Relaxed point defects in CdZn3Se4 (P-43m)

Each is one defect in a periodic cell, named by the atoms that it adds and removes. Nearby atoms may have rearranged, and its site needn't be the most stable one. Unless it was free, the lattice is the bulk crystal's, which may come from another functional.

One Se vacancy (Cd6Se23Zn18, charge +2), relaxed in r2SCAN:
47
Lattice="-5.782 -5.782 5.782 -5.782 5.782 5.782 -5.782 0 -11.5641" pbc="T T T"
Se -7.302 -1.513 -9.999
Se -7.324 1.465 -7.253
Zn -8.327 -2.548 -6.16
Cd -5.757 0.008 -5.719
Zn -8.696 2.865 -5.748
Se -7.317 -1.55 -4.251
Se -10.045 1.5 -4.27
Zn -8.672 0.025 -2.893
Zn -2.889 -0.012 -2.888
Zn -11.523 2.863 -2.923
Zn -5.745 2.859 -2.871
Zn -11.939 -2.552 -2.551
Se -7.318 -4.255 -1.537
Se -15.774 -1.511 -1.524
Se -10.035 -1.547 -1.542
Se -4.265 -1.523 -1.518
Se -13.029 1.47 -1.544
Se -7.296 1.513 -1.516
Se -10.076 4.226 -1.46
Zn -8.693 -2.923 0.034
Cd -11.487 0.019 0.023
Cd -5.794 -0.026 -0.024
Zn -8.63 2.866 0.049
Se -10.036 -4.282 1.535
Se -13.019 -1.55 1.473
Se -7.311 -1.517 1.494
Se -10.011 1.499 1.532
Se -4.298 1.521 1.478
Se -7.271 4.286 1.526
Zn -5.8 -2.893 2.836
Zn -2.943 0.053 2.839
Zn -8.646 -0.012 2.908
Zn -11.514 2.852 2.875
Zn -5.774 2.881 2.88
Zn -14.104 -0.374 3.233
Se -4.306 -1.477 4.225
Se -7.308 -4.214 4.265
Se -10.058 -1.496 4.264
Se -7.285 1.53 4.272
Cd -6.068 5.501 5.491
Zn -8.734 -2.885 5.777
Cd -11.56 0.007 5.779
Cd -5.782 0.032 5.778
Zn -8.677 2.884 5.777
Se -7.336 -1.473 7.258
Se -10.073 1.54 7.274
Zn -8.718 0.057 8.619

One Se vacancy (Cd6Se23Zn18, charge +1, atomic moments summing to 0.5 μB), loosely relaxed in r2SCAN:
47
Lattice="-5.782 -5.782 5.782 -5.782 5.782 5.782 -5.782 0 -11.5641" pbc="T T T"
Se -7.288 -1.511 -10.005
Se -7.32 1.504 -7.26
Zn -7.967 -2.156 -6.442
Cd -11.531 0.029 -5.796
Zn -8.705 2.85 -5.753
Cd -5.893 -0.136 -5.748
Se -4.326 1.429 -4.298
Se -10.046 1.5 -4.251
Se -7.354 -1.603 -4.101
Zn -8.64 0.045 -2.868
Zn -2.917 -0.01 -2.898
Zn -5.754 2.836 -2.9
Zn -11.549 2.851 -2.881
Zn -12.021 -2.415 -2.478
Se -7.313 -4.287 -1.502
Se -15.785 -1.51 -1.523
Se -10.017 -1.545 -1.538
Se -4.252 -1.522 -1.493
Se -13.046 1.44 -1.535
Se -7.279 1.53 -1.479
Se -10.039 4.227 -1.469
Zn -8.734 -2.959 0.038
Cd -11.492 0.006 -0.006
Cd -5.795 -0.039 -0.005
Zn -8.643 2.878 0.061
Se -13.018 -1.553 1.461
Se -7.343 -1.538 1.474
Se -10.031 1.501 1.535
Se -4.294 1.517 1.489
Se -7.275 4.283 1.542
Zn -5.815 -2.894 2.831
Zn -8.655 -0.015 2.892
Zn -2.951 0.02 2.884
Zn -11.513 2.847 2.926
Zn -5.771 2.871 2.891
Zn -14.064 -0.403 3.248
Se -10.067 -1.512 4.243
Se -4.358 -1.502 4.206
Se -7.329 -4.224 4.252
Se -7.288 1.515 4.271
Cd -6.045 5.531 5.512
Zn -8.745 -2.892 5.763
Cd -11.546 -0.017 5.796
Zn -8.658 2.884 5.781
Se -7.347 -1.467 7.204
Se -10.065 1.54 7.272
Zn -8.684 0.046 8.61

One Se vacancy (Cd6Se23Zn18, charge -3, atomic moments summing to 0.5 μB), relaxed in r2SCAN:
47
Lattice="-5.782 -5.782 5.782 -5.782 5.782 5.782 -5.782 0 -11.5641" pbc="T T T"
Se -7.185 -1.359 -10.119
Zn -8.714 -0.123 -8.627
Se -10.02 -1.649 -7.208
Se -7.452 1.476 -7.214
Cd -5.811 -0.084 -5.876
Cd -11.562 -0.102 -5.778
Zn -8.759 2.947 -5.778
Zn -8.691 -3.59 -5.45
Cd -11.101 -4.877 -5.082
Se -7.315 -1.612 -4.333
Se -10.081 1.483 -4.271
Zn -11.688 -3.302 -3.135
Zn -8.692 -0.099 -2.954
Zn -5.79 2.845 -2.96
Zn -5.771 -2.863 -2.891
Zn -2.825 0.02 -2.878
Zn -11.545 2.98 -2.925
Zn -14.522 -0.001 -2.808
Se -10.101 -1.697 -1.68
Se -9.962 4.394 -1.663
Se -12.975 1.496 -1.592
Se -7.259 -4.269 -1.536
Se -4.242 -1.503 -1.498
Se -7.319 1.464 -1.548
Se -15.976 -1.316 -1.31
Zn -8.686 -2.912 -0.066
Cd -11.521 -0.126 -0.132
Zn -8.743 2.942 -0.104
Cd -5.777 0.017 0.022
Se -10.073 1.497 1.449
Se -10.048 -4.332 1.467
Se -13.04 -1.536 1.479
Se -7.33 -1.515 1.508
Se -7.282 4.233 1.495
Se -4.287 1.527 1.563
Zn -14.448 0.544 2.278
Zn -8.699 0.029 2.888
Zn -5.832 -2.892 2.977
Zn -5.729 2.969 3.006
Se -10.07 -1.544 4.249
Se -7.293 1.508 4.303
Se -7.233 -4.353 4.359
Zn -8.644 -2.921 5.769
Cd -11.547 0.016 5.786
Zn -8.593 2.957 5.869
Se -7.399 -1.489 7.333
Se -10.065 1.562 7.314

One interstitial Se atom (Cd6Se25Zn18, charge -2), loosely relaxed in r2SCAN:
49
Lattice="-5.782 -5.782 5.782 -5.782 5.782 5.782 -5.782 0 -11.5641" pbc="T T T"
Se -7.325 1.581 -7.278
Zn -8.647 -2.857 -5.801
Cd -5.765 0.049 -5.829
Zn -8.627 3.022 -5.76
Cd -11.58 0.063 -5.743
Se -7.277 -1.437 -4.272
Se -10.003 1.592 -4.301
Se -10.166 -3.995 -4.168
Se -13.117 -1.366 -4.143
Zn -11.489 3.13 -3.038
Zn -5.783 -2.872 -2.927
Zn -8.693 0.034 -2.884
Zn -2.792 -0.042 -2.884
Zn -11.608 -2.712 -2.788
Zn -14.601 -0.043 -2.604
Zn -5.513 2.631 -2.538
Se -12.909 1.856 -1.656
Se -4.218 -1.559 -1.553
Se -9.987 4.441 -1.648
Se -7.282 -4.233 -1.55
Se -10.064 -1.404 -1.41
Se -7.302 1.383 -1.381
Zn -8.812 2.901 -0.151
Se -14.399 -0.398 -0.075
Cd -17.142 -0.01 -0.111
Zn -8.693 -2.9 -0.016
Cd -5.776 -0.2 0.006
Cd -11.743 0.011 0.06
Se -7.43 4.247 1.319
Se -1.507 -1.372 1.382
Se -4.284 1.401 1.401
Se -9.964 -4.353 1.545
Se -10.099 1.52 1.468
Se -7.351 -1.559 1.554
Se -12.609 -1.764 1.954
Zn -14.282 -0.014 2.612
Zn -6.102 2.636 2.56
Zn -5.791 -2.877 2.931
Zn -8.805 -0.065 2.875
Zn -2.884 0.035 2.883
Se -4.759 3.984 3.845
Se -7.424 1.405 4.237
Se -7.263 -4.261 4.313
Se -4.291 -1.443 4.274
Se -9.941 -1.547 4.463
Cd -11.56 0.041 5.792
Zn -8.66 2.879 5.808
Zn -8.55 -2.883 5.932
Se -10.052 1.538 7.358

One interstitial Se atom (Cd6Se25Zn18, charge -1, atomic moments summing to 0.7 μB), relaxed in r2SCAN:
49
Lattice="-5.782 -5.782 5.782 -5.782 5.782 5.782 -5.782 0 -11.5641" pbc="T T T"
Zn -8.601 -0.016 -8.659
Se -10.013 -1.48 -7.277
Se -7.218 1.471 -7.258
Zn -8.615 -2.858 -5.767
Cd -11.558 0.001 -5.783
Cd -5.714 -0.017 -5.71
Zn -8.394 2.699 -5.481
Se -9.992 -4.174 -4.186
Se -13.029 -1.473 -4.19
Se -7.273 -1.49 -4.215
Se -10.034 1.466 -4.217
Zn -11.5 3.043 -2.983
Zn -2.78 0.025 -2.911
Zn -14.436 0.095 -2.904
Zn -11.51 -2.848 -2.815
Zn -8.682 -0.047 -2.813
Zn -5.61 2.788 -2.585
Se -4.237 -1.458 -1.585
Se -12.97 1.746 -1.6
Se -10.043 4.345 -1.565
Se -7.248 -4.217 -1.406
Se -10.092 -1.46 -1.389
Se -7.297 1.413 -1.416
Se -14.634 -0.966 -0.597
Cd -17.15 0.032 -0.071
Zn -8.88 2.77 -0.112
Cd -11.863 -0.059 0.007
Cd -5.741 -0.094 0.048
Zn -8.686 -2.856 0.056
Se -7.555 4.172 1.306
Se -1.422 -1.398 1.403
Se -10.184 1.426 1.484
Se -4.221 1.458 1.509
Se -10.016 -4.252 1.586
Se -7.318 -1.49 1.578
Se -12.85 -1.62 1.911
Zn -5.99 2.697 2.655
Zn -5.749 -2.863 2.903
Zn -8.769 -0.007 2.909
Zn -14.346 0.057 2.937
Zn -11.547 2.879 2.91
Se -7.276 -4.183 4.317
Se -7.33 1.475 4.256
Se -10.005 -1.462 4.461
Zn -8.61 3.029 5.695
Zn -8.597 -2.853 5.871
Cd -11.571 0.016 5.985
Se -9.966 1.73 7.203
Se -10.927 -0.976 9.004

One interstitial Cd atom (Cd7Se24Zn18, charge +2), relaxed in r2SCAN:
49
Lattice="-5.782 -5.782 5.782 -5.782 5.782 5.782 -5.782 0 -11.5641" pbc="T T T"
Se -7.29 1.469 -7.305
Zn -8.671 -2.725 -5.783
Cd -5.771 0.001 -5.763
Zn -8.664 2.748 -5.785
Se -10.053 1.475 -4.269
Se -10.102 -4.228 -4.231
Se -7.268 -1.497 -4.25
Zn -11.442 2.997 -3.006
Zn -8.646 0.001 -2.886
Zn -2.9 -0.016 -2.895
Zn -11.687 -2.784 -2.782
Zn -5.639 2.768 -2.768
Se -13.028 1.552 -1.554
Se -7.258 -4.235 -1.492
Se -10.01 -1.55 -1.539
Se -4.27 -1.501 -1.519
Se -7.292 1.514 -1.512
Se -10.048 4.264 -1.488
Zn -8.643 -2.893 0.026
Cd -14.455 0.002 0.003
Cd -11.36 0.003 0.002
Cd -5.78 -0.013 -0.005
Cd -0.198 0.003 -0.012
Zn -8.651 2.885 0.003
Se -10.03 -4.281 1.496
Se -7.291 -1.5 1.511
Se -10.01 1.539 1.539
Se -4.273 1.514 1.506
Se -7.304 4.288 1.492
Se -13.022 -1.551 1.553
Zn -5.925 2.768 2.765
Zn -5.807 -2.89 2.879
Zn -8.662 -0.017 2.89
Zn -2.921 -0.002 2.876
Zn -11.54 2.896 2.894
Zn -14.431 0.021 3.059
Se -7.335 -4.244 4.239
Se -4.293 -1.503 4.242
Se -4.315 4.229 4.223
Se -10.038 -1.497 4.285
Se -7.315 1.5 4.282
Zn -8.703 2.889 5.75
Zn -8.692 -2.897 5.777
Cd -11.562 -0.007 5.777
Cd -5.785 0 5.753
Se -7.295 -1.513 7.263
Se -10.087 1.545 7.267
Se -7.332 4.234 7.313
Zn -8.698 0.02 8.503

Cd in place of one Se atom (Cd7Se23Zn18, charge +2), loosely relaxed in r2SCAN:
48
Lattice="-5.782 -5.782 5.782 -5.782 5.782 5.782 -5.782 0 -11.5641" pbc="T T T"
Se -7.286 -1.484 -10.035
Se -7.349 1.459 -7.248
Zn -8.401 -2.61 -6.162
Zn -8.718 2.883 -5.759
Cd -5.767 0.002 -5.739
Se -7.334 -1.57 -4.275
Se -10.058 1.505 -4.271
Cd -9.87 -4.085 -4.076
Zn -8.686 0.014 -2.91
Zn -2.875 -0.028 -2.887
Zn -5.741 2.842 -2.873
Zn -11.545 2.891 -2.936
Zn -11.956 -2.598 -2.609
Se -10.052 -1.569 -1.559
Se -13.034 1.467 -1.571
Se -7.325 -4.275 -1.55
Se -15.816 -1.488 -1.497
Se -4.279 -1.524 -1.53
Se -7.298 1.49 -1.532
Se -10.084 4.216 -1.461
Zn -8.698 -2.934 0.03
Cd -11.516 0.011 0.002
Cd -5.785 -0.018 -0.014
Zn -8.622 2.851 0.031
Se -10.04 -4.302 1.526
Se -13.013 -1.57 1.466
Se -7.317 -1.522 1.476
Se -10.024 1.49 1.505
Se -4.304 1.535 1.494
Se -7.278 4.28 1.505
Zn -5.825 -2.909 2.833
Zn -2.942 0.035 2.83
Zn -8.66 -0.022 2.889
Zn -11.516 2.847 2.864
Zn -5.795 2.901 2.898
Zn -14.157 -0.372 3.174
Se -4.331 -1.478 4.209
Se -7.289 -4.255 4.274
Se -10.062 -1.507 4.254
Se -7.299 1.515 4.256
Cd -5.827 5.755 5.737
Zn -8.727 -2.911 5.75
Cd -11.54 -0.003 5.786
Cd -5.794 0.036 5.772
Zn -8.657 2.903 5.754
Se -7.361 -1.47 7.238
Se -10.06 1.551 7.267
Zn -8.741 0.034 8.63

Cd in place of one Se atom (Cd7Se23Zn18, charge +4), relaxed in r2SCAN:
48
Lattice="-5.782 -5.782 5.782 -5.782 5.782 5.782 -5.782 0 -11.5641" pbc="T T T"
Se -7.319 -1.512 -10.011
Se -7.41 1.457 -7.281
Zn -8.31 -2.487 -6.338
Cd -5.633 0.165 -5.942
Zn -8.766 2.865 -5.773
Se -7.26 -1.497 -4.347
Se -10.086 1.493 -4.306
Cd -8.877 -3.106 -3.101
Zn -11.554 2.859 -2.983
Zn -2.857 -0.02 -2.865
Zn -8.681 0.16 -2.897
Zn -5.741 2.827 -2.87
Zn -12.133 -2.493 -2.533
Se -13.059 1.461 -1.611
Se -7.269 -4.344 -1.483
Se -15.802 -1.512 -1.539
Se -10.136 -1.506 -1.491
Se -4.249 -1.501 -1.499
Se -7.279 1.51 -1.503
Se -10.102 4.15 -1.46
Cd -5.784 -0.024 -0.012
Zn -8.632 2.83 0.048
Zn -8.687 -2.909 0.192
Cd -11.705 0.165 0.155
Se -13.029 -1.622 1.459
Se -7.293 -1.49 1.51
Se -9.986 1.447 1.518
Se -4.33 1.538 1.47
Se -7.32 4.248 1.533
Se -10.05 -4.332 1.559
Zn -5.821 -2.908 2.838
Zn -2.999 0.032 2.774
Zn -8.627 -0.028 2.944
Zn -11.355 2.864 2.879
Zn -5.796 2.868 2.893
Zn -14.052 -0.558 3.297
Se -10.048 -1.54 4.226
Se -4.353 -1.458 4.191
Se -7.305 -4.221 4.256
Se -7.303 1.529 4.269
Cd -6.075 5.503 5.493
Zn -8.742 -2.937 5.758
Cd -5.819 0.025 5.755
Zn -8.664 2.882 5.767
Cd -11.401 -0.201 5.939
Se -7.394 -1.456 7.213
Se -10.09 1.567 7.255
Zn -8.784 0.04 8.589

Cd in place of one Se atom (Cd7Se23Zn18, charge -2), relaxed in r2SCAN:
48
Lattice="-5.782 -5.782 5.782 -5.782 5.782 5.782 -5.782 0 -11.5641" pbc="T T T"
Se -7.128 -1.331 -10.155
Se -7.473 1.454 -7.184
Zn -9.155 -3.555 -6.427
Cd -5.886 -0.1 -5.781
Zn -8.766 2.954 -5.762
Cd -11.539 -0.057 -5.73
Cd -11.294 -4.968 -5.542
Se -10.013 1.477 -4.253
Se -7.371 -1.63 -4.237
Cd -9.455 -3.797 -3.833
Zn -12.041 -3.518 -3.363
Zn -5.779 2.831 -2.951
Zn -11.495 2.974 -3
Zn -2.9 -0.02 -2.936
Zn -5.81 -2.864 -2.822
Zn -8.638 -0.074 -2.834
Zn -14.478 -0.043 -2.845
Se -12.878 1.454 -1.694
Se -10.089 -1.627 -1.61
Se -4.231 -1.5 -1.482
Se -7.286 1.509 -1.502
Se -10.011 4.258 -1.471
Se -15.943 -1.365 -1.364
Se -7.087 -4.288 -1.272
Zn -8.708 -2.894 -0.058
Cd -11.516 -0.071 -0.043
Cd -5.756 0.017 0.017
Zn -8.688 2.855 0.025
Se -10.078 -4.33 1.452
Se -13.04 -1.544 1.517
Se -7.376 -1.45 1.464
Se -10.094 1.517 1.535
Se -4.282 1.579 1.508
Se -7.269 4.217 1.541
Zn -5.899 -2.831 2.837
Zn -2.891 -0.023 2.812
Zn -8.691 0.052 2.907
Zn -14.277 -0.011 3.045
Zn -5.739 2.931 3.014
Se -4.339 -1.453 4.129
Se -7.358 -4.263 4.188
Se -10.105 -1.495 4.213
Se -7.28 1.504 4.321
Zn -8.723 -2.877 5.674
Zn -8.557 2.978 5.848
Cd -11.394 -0.042 5.975
Se -7.437 -1.495 7.235
Se -9.978 1.619 7.381

Cd in place of one Se atom (Cd7Se23Zn18, charge -4), loosely relaxed in r2SCAN:
48
Lattice="-5.782 -5.782 5.782 -5.782 5.782 5.782 -5.782 0 -11.5641" pbc="T T T"
Se -7.405 1.487 -7.334
Zn -9.139 -3.339 -5.971
Cd -5.771 0.066 -5.875
Zn -8.751 2.866 -5.882
Cd -11.549 -0.053 -5.767
Cd -11.014 -5.112 -5.253
Se -7.208 -1.389 -4.257
Se -10.045 1.484 -4.276
Cd -9.191 -3.783 -3.418
Zn -11.729 -3.314 -3.387
Zn -11.646 2.85 -2.965
Zn -5.726 2.803 -2.984
Zn -2.792 0.055 -2.918
Zn -5.774 -2.714 -2.808
Zn -8.631 -0.005 -2.848
Se -13.08 1.452 -1.62
Se -4.166 -1.439 -1.486
Se -7.245 1.534 -1.488
Se -7.182 -4.121 -1.406
Se -10.068 -1.376 -1.439
Se -10.131 4.068 -1.417
Zn -8.634 -2.731 -0.026
Cd -5.756 -0.005 0.001
Zn -8.705 2.803 0.048
Cd -11.635 0.065 0.052
Se -9.944 -4.27 1.425
Se -13.018 -1.681 1.444
Se -4.242 1.532 1.452
Se -7.281 4.208 1.496
Se -7.299 -1.417 1.572
Se -10.107 1.54 1.624
Zn -15.179 -0.576 2.216
Zn -2.846 -0.059 2.785
Zn -5.841 -2.88 2.94
Zn -5.729 2.866 2.904
Zn -8.712 0.038 2.951
Se -10.095 -1.535 4.235
Se -4.29 -1.446 4.16
Se -7.216 -4.346 4.31
Se -7.299 1.513 4.3
Se -4.419 4.296 4.313
Zn -8.638 -2.912 5.669
Cd -11.573 0.008 5.793
Zn -8.66 2.895 5.869
Se -7.426 -1.469 7.228
Se -7.222 4.315 7.165
Se -10.094 1.528 7.338
Zn -8.772 -0.074 8.716

Cd in place of one Se atom (Cd7Se23Zn18, charge +3, atomic moments summing to 0.5 μB), relaxed in r2SCAN:
48
Lattice="-5.782 -5.782 5.782 -5.782 5.782 5.782 -5.782 0 -11.5641" pbc="T T T"
Se -7.304 -1.507 -10.001
Se -7.369 1.468 -7.254
Zn -8.366 -2.574 -6.204
Cd -5.715 0.069 -5.818
Zn -8.738 2.873 -5.753
Se -7.295 -1.532 -4.266
Se -10.065 1.496 -4.275
Cd -9.213 -3.45 -3.436
Zn -2.875 -0.006 -2.88
Zn -8.669 0.09 -2.888
Zn -11.531 2.878 -2.94
Zn -5.746 2.859 -2.855
Zn -12.004 -2.56 -2.579
Se -13.037 1.468 -1.583
Se -7.29 -4.267 -1.521
Se -15.793 -1.506 -1.522
Se -10.05 -1.537 -1.52
Se -4.248 -1.502 -1.502
Se -7.286 1.516 -1.504
Se -10.082 4.2 -1.453
Cd -5.785 -0.018 -0.009
Zn -8.678 -2.921 0.115
Cd -11.592 0.072 0.07
Zn -8.625 2.86 0.051
Se -10.055 -4.298 1.547
Se -13.024 -1.583 1.471
Se -7.302 -1.503 1.507
Se -10.005 1.479 1.518
Se -4.307 1.53 1.487
Se -7.295 4.277 1.531
Zn -5.806 -2.897 2.846
Zn -2.962 0.037 2.823
Zn -8.635 -0.008 2.925
Zn -11.425 2.879 2.885
Zn -5.784 2.883 2.889
Zn -14.141 -0.41 3.2
Se -10.047 -1.507 4.249
Se -4.327 -1.468 4.221
Se -7.305 -4.217 4.264
Se -7.293 1.537 4.27
Cd -6.02 5.56 5.549
Zn -8.737 -2.911 5.769
Cd -11.491 -0.085 5.849
Cd -5.804 0.036 5.769
Zn -8.663 2.889 5.776
Se -7.362 -1.464 7.237
Se -10.076 1.554 7.269
Zn -8.746 0.039 8.613

Cd in place of one Se atom (Cd7Se23Zn18, charge -3, atomic moments summing to 0.5 μB), relaxed in r2SCAN:
48
Lattice="-5.782 -5.782 5.782 -5.782 5.782 5.782 -5.782 0 -11.5641" pbc="T T T"
Se -7.396 1.463 -7.262
Se -10.163 4.319 -7.176
Zn -9.268 -3.538 -6.436
Cd -5.826 -0.048 -5.803
Zn -8.731 2.874 -5.812
Cd -11.515 -0.093 -5.732
Cd -11.113 -5.128 -5.327
Se -12.929 4.368 -4.38
Se -10.004 1.456 -4.252
Se -7.254 -1.498 -4.159
Cd -9.38 -3.497 -3.839
Zn -11.947 -3.394 -3.434
Zn -5.772 2.833 -2.966
Zn -11.527 2.913 -2.983
Zn -2.861 0.008 -2.886
Zn -5.799 -2.848 -2.755
Zn -14.519 -0.064 -2.821
Zn -8.628 -0.03 -2.772
Se -12.939 1.443 -1.666
Se -10.078 -1.519 -1.493
Se -7.258 1.54 -1.462
Se -10.037 4.201 -1.473
Se -7.212 -4.309 -1.388
Se -4.208 -1.503 -1.449
Zn -8.67 -2.865 -0.048
Cd -11.564 -0.012 0.032
Cd -5.757 -0.003 0.03
Zn -8.685 2.866 0.051
Se -10.024 -4.312 1.468
Se -13.06 -1.6 1.491
Se -7.356 -1.459 1.501
Se -4.26 1.561 1.475
Se -10.089 1.543 1.582
Se -7.271 4.226 1.551
Zn -14.61 -0.042 2.717
Zn -2.835 -0.017 2.773
Zn -5.907 -2.883 2.867
Zn -8.698 0.038 2.919
Zn -5.736 2.881 2.969
Se -4.338 -1.421 4.063
Se -10.119 -1.501 4.213
Se -7.286 -4.32 4.278
Se -7.276 1.48 4.317
Zn -8.71 -2.892 5.642
Cd -11.499 -0.001 5.885
Zn -8.587 2.912 5.865
Se -7.483 -1.462 7.204
Se -10.038 1.559 7.367

Zn in place of one Se atom (Cd6Se23Zn19, charge +4), relaxed in r2SCAN:
48
Lattice="-5.782 -5.782 5.782 -5.782 5.782 5.782 -5.782 0 -11.5641" pbc="T T T"
Se -7.321 -1.512 -10.019
Se -7.415 1.44 -7.291
Zn -8.372 -2.563 -6.292
Cd -5.634 0.167 -5.951
Zn -8.764 2.862 -5.797
Se -7.296 -1.533 -4.349
Se -10.115 1.508 -4.332
Se -4.298 1.435 -4.204
Zn -11.572 2.86 -2.975
Zn -2.855 -0.032 -2.866
Zn -8.723 0.182 -2.933
Zn -5.784 2.83 -2.875
Zn -8.505 -2.738 -2.724
Zn -12.095 -2.562 -2.597
Se -13.057 1.445 -1.609
Se -7.294 -4.344 -1.51
Se -10.143 -1.543 -1.523
Se -4.254 -1.508 -1.5
Se -7.3 1.486 -1.517
Se -10.109 4.151 -1.465
Cd -5.79 -0.027 -0.018
Zn -8.627 2.834 0.027
Zn -8.716 -2.928 0.229
Cd -11.704 0.166 0.158
Se -13.041 -1.619 1.439
Se -7.295 -1.502 1.504
Se -9.97 1.436 1.498
Se -4.339 1.536 1.463
Se -7.319 4.251 1.516
Zn -5.822 -2.915 2.841
Zn -3.007 0.022 2.764
Zn -8.627 -0.039 2.942
Zn -11.321 2.856 2.851
Zn -5.805 2.865 2.89
Zn -14.104 -0.525 3.24
Se -10.071 -1.541 4.215
Se -4.351 -1.47 4.188
Se -7.313 -4.226 4.253
Se -7.305 1.519 4.266
Cd -6.065 5.512 5.497
Zn -8.752 -2.935 5.75
Cd -5.826 0.001 5.746
Zn -8.66 2.876 5.765
Cd -11.388 -0.191 5.947
Se -7.398 -1.469 7.206
Se -10.08 1.567 7.262
Zn -8.775 0.029 8.589
Se -10.027 -1.514 10.016

Zn in place of one Se atom (Cd6Se23Zn19, charge -2), relaxed in r2SCAN:
48
Lattice="-5.782 -5.782 5.782 -5.782 5.782 5.782 -5.782 0 -11.5641" pbc="T T T"
Se -7.128 -1.301 -10.167
Se -7.471 1.474 -7.188
Zn -8.965 -3.386 -6.093
Cd -11.546 -0.065 -5.751
Cd -5.89 -0.104 -5.791
Zn -8.769 2.97 -5.756
Cd -11.334 -4.872 -5.592
Se -7.405 -1.67 -4.315
Se -10.045 1.49 -4.261
Zn -9.64 -4.109 -3.878
Zn -11.852 -3.391 -3.2
Zn -2.899 -0.035 -2.958
Zn -5.79 2.822 -2.96
Zn -11.524 2.991 -2.988
Zn -5.823 -2.873 -2.877
Zn -8.685 -0.115 -2.896
Zn -14.464 -0.032 -2.836
Se -12.917 1.483 -1.663
Se -10.124 -1.665 -1.635
Se -4.244 -1.504 -1.514
Se -7.305 1.462 -1.543
Se -10.002 4.244 -1.462
Se -15.946 -1.33 -1.357
Se -7.098 -4.265 -1.304
Zn -8.713 -2.896 -0.066
Cd -11.528 -0.086 -0.07
Cd -5.757 0.021 0
Zn -8.684 2.819 0.008
Se -10.08 -4.333 1.442
Se -13.045 -1.53 1.531
Se -7.365 -1.453 1.463
Se -10.094 1.49 1.519
Se -4.283 1.565 1.518
Se -7.265 4.211 1.516
Zn -5.849 -2.83 2.82
Zn -2.885 -0.029 2.833
Zn -8.693 0.042 2.91
Zn -5.724 2.954 3.008
Zn -14.295 0.035 3.054
Se -7.367 -4.235 4.163
Se -10.101 -1.513 4.222
Se -4.304 -1.493 4.167
Se -7.276 1.516 4.311
Zn -8.714 -2.872 5.714
Zn -8.559 2.996 5.839
Cd -11.407 -0.029 5.944
Se -7.401 -1.512 7.269
Se -9.962 1.605 7.355

Zn in place of one Se atom (Cd6Se23Zn19, charge -4), loosely relaxed in r2SCAN:
48
Lattice="-5.782 -5.782 5.782 -5.782 5.782 5.782 -5.782 0 -11.5641" pbc="T T T"
Se -7.38 1.493 -7.339
Zn -9.06 -3.255 -5.864
Cd -5.77 0.061 -5.857
Zn -8.742 2.861 -5.885
Cd -11.549 -0.063 -5.774
Cd -10.979 -5.127 -5.205
Se -7.225 -1.404 -4.277
Se -10.054 1.487 -4.286
Zn -9.325 -3.827 -3.568
Zn -11.613 -3.229 -3.287
Zn -11.652 2.846 -2.964
Zn -5.725 2.812 -2.966
Zn -8.653 -0.022 -2.872
Zn -2.81 0.037 -2.898
Zn -5.83 -2.764 -2.822
Se -13.095 1.47 -1.598
Se -7.317 -4.196 -1.534
Se -4.209 -1.474 -1.493
Se -10.09 -1.389 -1.455
Se -7.259 1.521 -1.495
Se -10.13 4.078 -1.433
Zn -8.648 -2.773 -0.071
Cd -5.761 -0.007 0.007
Cd -11.632 0.064 0.048
Zn -8.695 2.821 0.044
Se -9.95 -4.271 1.442
Se -13.027 -1.677 1.451
Se -7.302 -1.46 1.545
Se -4.247 1.526 1.469
Se -7.271 4.232 1.489
Se -10.098 1.54 1.612
Zn -15.031 -0.424 2.363
Zn -2.836 -0.065 2.8
Zn -5.84 -2.91 2.933
Zn -8.702 0.019 2.929
Zn -5.73 2.892 2.909
Se -4.286 -1.472 4.163
Se -7.211 -4.363 4.331
Se -10.091 -1.526 4.251
Se -7.293 1.505 4.287
Se -4.407 4.312 4.331
Zn -8.637 -2.918 5.685
Cd -11.617 0.076 5.741
Zn -8.649 2.903 5.855
Se -7.402 -1.488 7.247
Se -7.204 4.328 7.161
Se -10.084 1.518 7.317
Zn -8.755 -0.073 8.714

Zn in place of one Se atom (Cd6Se23Zn19, charge +3, atomic moments summing to 0.5 μB), relaxed in r2SCAN:
48
Lattice="-5.782 -5.782 5.782 -5.782 5.782 5.782 -5.782 0 -11.5641" pbc="T T T"
Se -7.308 -1.51 -10.01
Se -7.362 1.46 -7.268
Zn -8.414 -2.63 -6.138
Cd -5.718 0.064 -5.83
Zn -8.743 2.861 -5.774
Se -10.079 1.499 -4.283
Se -7.307 -1.546 -4.247
Zn -8.99 -3.239 -3.232
Zn -2.88 -0.009 -2.884
Zn -8.673 0.116 -2.891
Zn -11.554 2.872 -2.938
Zn -5.772 2.877 -2.868
Zn -11.954 -2.606 -2.623
Se -13.047 1.462 -1.568
Se -7.309 -4.249 -1.533
Se -10.029 -1.561 -1.544
Se -15.799 -1.507 -1.53
Se -4.247 -1.508 -1.502
Se -7.285 1.521 -1.502
Se -10.087 4.21 -1.479
Cd -5.786 -0.022 -0.013
Zn -8.635 2.875 0.029
Zn -8.686 -2.927 0.14
Cd -11.596 0.062 0.065
Se -13.052 -1.575 1.459
Se -7.294 -1.509 1.509
Se -10 1.474 1.501
Se -4.312 1.52 1.487
Se -7.3 4.277 1.52
Se -10.077 -4.303 1.553
Zn -2.964 0.024 2.822
Zn -5.799 -2.902 2.858
Zn -8.637 -0.013 2.919
Zn -11.409 2.868 2.882
Zn -5.788 2.881 2.883
Zn -14.182 -0.35 3.156
Se -10.056 -1.509 4.243
Se -4.32 -1.481 4.234
Se -7.31 -4.224 4.262
Se -7.296 1.531 4.265
Cd -6.033 5.545 5.533
Zn -8.743 -2.916 5.769
Cd -11.489 -0.086 5.848
Cd -5.81 0.023 5.762
Zn -8.664 2.88 5.777
Se -7.357 -1.478 7.237
Se -10.079 1.546 7.268
Zn -8.739 0.033 8.613
